Relaxed structures: Sc6O

One point defect at a time was put into Sc6O: O vacancy; Sc vacancy. The perfect cell has 28 atoms. Its lattice was held, and the atoms relaxed.

A neutral O vacancy in Sc6O (P-31m), 28-atom cell, relaxed in r2SCAN:
{"group": "C2/m", "cell": {"a": 11.892, "b": 9.878, "c": 11.406, "beta": 118.66}, "sites": [["O", "2c", 0, 0, 0.5], ["O", "4i", 0.0009, 0.5, 0.2509], ["Sc", "4i", 0.1206, 0, 0.7235], ["Sc", "4i", 0.1215, 0.5, 0.4712], ["Sc", "4i", 0.1228, 0.5, 0.9712], ["Sc", "4i", 0.1291, 0, 0.2322], ["Sc", "8j", 0.1211, 0.3379, 0.2287], ["Sc", "8j", 0.1223, 0.3388, 0.7302], ["Sc", "8j", 0.1236, 0.1608, 0.483], ["Sc", "8j", 0.1263, 0.1658, 0.9804]]}

A neutral O vacancy in Sc6O (P-31m), 28-atom cell, relaxed in PBEsol:
{"group": "C2/m", "cell": {"a": 11.707, "b": 9.754, "c": 11.263, "beta": 118.75}, "sites": [["O", "2c", 0, 0, 0.5], ["O", "4i", 0.0006, 0.5, 0.2508], ["Sc", "4i", 0.1214, 0, 0.7239], ["Sc", "4i", 0.122, 0.5, 0.4722], ["Sc", "4i", 0.1227, 0.5, 0.9721], ["Sc", "4i", 0.1273, 0, 0.2307], ["Sc", "8j", 0.1217, 0.3376, 0.229], ["Sc", "8j", 0.1228, 0.3382, 0.7302], ["Sc", "8j", 0.1229, 0.1614, 0.4817], ["Sc", "8j", 0.1259, 0.1661, 0.98]]}

A neutral Sc vacancy in Sc6O (P-31m), 28-atom cell, relaxed in r2SCAN:
27
Lattice="5.7028 0 5.2175 -2.8514 4.9388 5.2175 -8.5542 -4.9388 5.2175" pbc="T T T"
Sc -4.766 -1.567 3.948
Sc -1.86 0.026 3.944
Sc 3.816 -0.014 3.883
Sc -1.937 3.365 3.908
Sc 0.931 1.539 3.961
O 5.529 -0.007 5.094
O -5.683 0.024 5.233
O -0.012 -0.01 5.239
Sc -3.737 -3.297 6.505
Sc -6.581 -1.551 6.492
Sc -0.93 -1.603 6.516
Sc 1.847 -0.015 6.519
Sc -3.842 0.053 6.523
Sc -0.869 1.583 6.494
Sc -3.728 3.411 6.511
Sc -1.947 -3.397 9.141
Sc -7.537 -0.048 9.095
Sc -4.754 -1.57 9.161
Sc -1.838 0.017 9.17
Sc -4.793 1.604 9.183
Sc 0.944 1.581 9.153
Sc -1.956 3.356 9.209
O -5.794 -0.009 10.454
Sc -3.75 -3.381 11.712
Sc -6.563 -1.678 11.701
Sc -3.866 -0.022 11.722
Sc -0.899 1.611 11.729

A neutral Sc vacancy in Sc6O (P-31m), 28-atom cell, relaxed in PBEsol:
27
Lattice="5.6317 0 5.1317 -2.8158 4.8772 5.1317 -8.4475 -4.8772 5.1317" pbc="T T T"
Sc 3.748 -0.011 3.792
Sc -4.701 -1.556 3.885
Sc -1.844 0.024 3.886
Sc 0.921 1.533 3.884
Sc -1.905 3.327 3.859
O 5.465 -0.003 5.008
O -5.616 0.016 5.15
O -0.008 -0.007 5.149
Sc -3.7 -3.252 6.401
Sc -6.504 -1.552 6.391
Sc -0.916 -1.584 6.408
Sc -3.787 0.045 6.413
Sc 1.831 -0.013 6.4
Sc -0.861 1.577 6.388
Sc -3.693 3.358 6.396
Sc -1.917 -3.343 9.001
Sc -4.697 -1.559 9.014
Sc -7.446 -0.036 8.958
Sc -1.816 0.008 9.02
Sc -4.729 1.587 9.026
Sc 0.938 1.567 9.012
Sc -1.928 3.303 9.042
O -5.701 -0.005 10.286
Sc -3.711 -3.337 11.519
Sc -6.489 -1.657 11.516
Sc -3.812 -0.022 11.538
Sc -0.892 1.593 11.536
